Relaxed surfaces of FeNbO4 (P2/c)

Miller indices refer to the conventional cell with roughly a = 4.7 Å, b = 5.6 Å, c = 5.0 Å, beta = 90.2°. A slab's termination, or an adsorbate's site, needn't be the most stable one. Unless it was free, the lattice is the bulk crystal's, which may come from another functional.

A (010) slab (8 Fe, 8 Nb and 32 O atoms), relaxed in r2SCAN:
48
Lattice="4.9789 0 0 0.1044 9.3198 0 0 0 24.738" pbc="T T F"
O 2.726 1.152 7.393
O 4.795 3.508 7.393
O 2.778 5.812 7.393
O 4.847 8.167 7.393
Fe 1.245 0 7.911
Fe 1.297 4.66 7.911
Nb 3.76 2.33 8.417
Nb 3.812 6.99 8.417
O 0.353 1.259 8.948
O 2.189 3.401 8.948
O 0.405 5.919 8.948
O 2.241 8.061 8.948
O 2.87 1.277 10.178
O 4.651 3.383 10.178
O 2.922 5.937 10.178
O 4.703 8.043 10.178
Nb 1.271 2.33 10.635
Nb 1.323 6.99 10.635
Fe 3.734 0 11.367
Fe 3.786 4.66 11.367
O 0.414 1.078 11.738
O 2.128 3.582 11.738
O 0.466 5.738 11.738
O 2.18 8.242 11.738
O 2.903 1.078 13
O 4.618 3.582 13
O 2.955 5.738 13
O 4.67 8.242 13
Fe 1.245 0 13.371
Fe 1.297 4.66 13.371
Nb 3.76 2.33 14.103
Nb 3.812 6.99 14.103
O 0.381 1.277 14.56
O 2.161 3.383 14.56
O 0.433 5.937 14.56
O 2.213 8.043 14.56
O 2.842 1.259 15.79
O 4.678 3.401 15.79
O 2.895 5.919 15.79
O 4.73 8.061 15.79
Nb 1.271 2.33 16.321
Nb 1.323 6.99 16.321
Fe 3.734 0 16.827
Fe 3.786 4.66 16.827
O 0.236 1.152 17.345
O 2.305 3.508 17.345
O 0.288 5.812 17.345
O 2.358 8.167 17.345

A (111) slab (16 Fe, 16 Nb and 64 O atoms), relaxed in r2SCAN:
96
Lattice="7.5141 0 0 -0.8467 11.9856 0 0 0 25.897" pbc="T T F"
O 6.831 3.796 7.465
O 2.651 9.789 7.465
O 4.575 0.164 7.752
O 4.058 2.994 7.784
O 0.395 6.157 7.752
O -0.122 8.987 7.784
O 5.139 5.876 8.334
O 0.959 11.869 8.334
Fe 3.203 1.365 8.361
O 1.431 2.499 8.434
Fe 6.536 7.358 8.361
O 4.765 8.491 8.434
Nb 0.933 4.534 8.493
Nb 4.267 10.526 8.493
Nb 5.379 3.946 8.591
Nb 1.199 9.939 8.591
Fe 0.283 1.037 8.976
Fe 3.616 7.03 8.976
O 2.601 5.273 9.162
O 5.935 11.266 9.162
O 6.177 2.086 9.467
O 1.997 8.079 9.467
O -0.214 4.567 9.923
O 3.12 10.56 9.923
O 3.54 1.446 10.271
O 6.874 7.439 10.271
O 4.675 3.893 10.541
O 0.494 9.885 10.54
O 0.824 0.784 10.822
O 4.157 6.777 10.821
Nb 5.39 2.025 11.24
Fe 3.252 5.001 11.198
Nb 1.209 8.017 11.239
Fe 6.586 10.994 11.198
O 1.906 3.531 11.371
O 5.24 9.524 11.371
O 5.677 0.175 11.562
O 1.497 6.167 11.562
Nb 2.248 1.72 11.731
Nb 5.581 7.713 11.73
Fe 0.19 4.687 11.823
Fe 3.523 10.68 11.823
O 6.778 2.896 12.18
O 2.597 8.889 12.18
O 6.196 5.736 12.414
O 2.016 11.729 12.414
O 4.008 2.199 12.716
O -0.172 8.192 12.716
O 3.575 5.097 13.181
O -0.605 11.09 13.181
O 1.387 1.56 13.483
O 4.721 7.553 13.483
O 0.805 4.4 13.717
O 4.139 10.393 13.717
Fe -0.12 2.609 14.074
Fe 3.213 8.602 14.074
Nb 5.335 5.576 14.166
Nb 1.155 11.569 14.166
O 6.086 1.129 14.335
O 1.906 7.122 14.335
O 5.677 3.765 14.526
O 1.497 9.757 14.526
Fe 4.331 2.295 14.699
Nb 2.194 5.272 14.657
Fe 0.151 8.288 14.699
Nb 5.527 11.264 14.657
O 3.426 0.519 15.076
O 6.76 6.512 15.075
O 2.909 3.404 15.356
O 6.242 9.396 15.357
O 4.043 5.85 15.626
O -0.137 11.843 15.626
O 0.283 2.729 15.974
O 3.617 8.722 15.974
O 1.406 5.21 16.43
O 4.74 11.203 16.43
O 4.982 2.023 16.735
O 0.802 8.015 16.735
Fe 3.967 0.266 16.921
Fe -0.214 6.259 16.921
Nb 2.204 3.35 17.306
Nb 5.538 9.343 17.306
Nb 6.65 2.762 17.404
Nb 2.469 8.755 17.404
O 6.152 4.797 17.463
Fe 4.38 5.931 17.536
O 1.972 10.79 17.463
Fe 0.2 11.924 17.536
O 2.444 1.42 17.563
O 5.778 7.412 17.563
O 7.189 1.139 18.145
O 3.525 4.302 18.113
O 3.008 7.132 18.145
O -0.656 10.295 18.113
O 0.752 3.5 18.432
O 4.085 9.493 18.432

A (011) slab (12 Fe, 12 Nb and 48 O atoms), relaxed in r2SCAN:
72
Lattice="7.5141 0 0 0.0692 9.3201 0 0 0 25.6995" pbc="T T F"
O 6.307 1.271 7.438
O 6.341 5.931 7.438
O 1.544 3.459 7.827
O 1.578 8.119 7.827
Fe 0.083 0.022 7.923
Fe 0.118 4.683 7.923
O 3.602 1.526 8.229
O 3.636 6.186 8.229
Nb 5.348 2.11 8.835
Nb 5.382 6.77 8.835
O 6.588 3.58 9.001
O 6.623 8.24 9.001
Nb 2.232 2.451 9.213
Nb 2.267 7.112 9.213
O 0.85 1.054 9.315
O 0.885 5.714 9.315
O 3.956 3.438 9.764
O 3.99 8.098 9.764
O 5.664 1.047 10.289
O 5.698 5.707 10.289
O 1.393 3.364 10.805
Fe 7.46 4.621 10.817
O 1.427 8.024 10.805
Fe 7.495 9.281 10.816
O 2.89 1.264 11.084
O 2.925 5.924 11.084
Fe 4.322 4.585 11.272
Fe 4.357 9.245 11.272
O 6.09 3.545 11.751
O 6.124 8.205 11.751
O 0.249 1.247 12.174
O 0.284 5.907 12.174
Nb 2.097 2.272 12.525
Nb 2.131 6.931 12.526
O 3.468 3.553 12.711
O 3.503 8.213 12.711
O 4.996 1.044 12.988
O 5.031 5.705 12.988
Nb 6.368 2.326 13.174
Nb 6.403 6.986 13.174
O 0.701 3.351 13.526
O 0.736 8.011 13.526
O 2.375 1.053 13.948
O 2.409 5.713 13.948
Fe 4.143 0.013 14.427
Fe 4.177 4.673 14.427
O 5.575 3.333 14.615
O 5.609 7.993 14.615
O 7.072 1.234 14.895
Fe 1.039 4.637 14.883
O 7.106 5.894 14.895
Fe 1.073 9.297 14.883
O 2.801 3.551 15.41
O 2.836 8.211 15.411
O 4.509 1.159 15.935
O 4.543 5.819 15.935
O 0.101 3.543 16.384
O 0.135 8.203 16.384
Nb 6.232 2.146 16.487
Nb 6.267 6.806 16.487
O 1.877 1.018 16.698
O 1.911 5.678 16.698
Nb 3.117 2.487 16.864
Nb 3.152 7.148 16.864
O 4.863 3.071 17.47
O 4.898 7.731 17.47
Fe 0.867 4.575 17.777
Fe 0.902 9.235 17.777
O 6.921 1.138 17.872
O 6.956 5.798 17.872
O 2.158 3.327 18.262
O 2.192 7.987 18.262
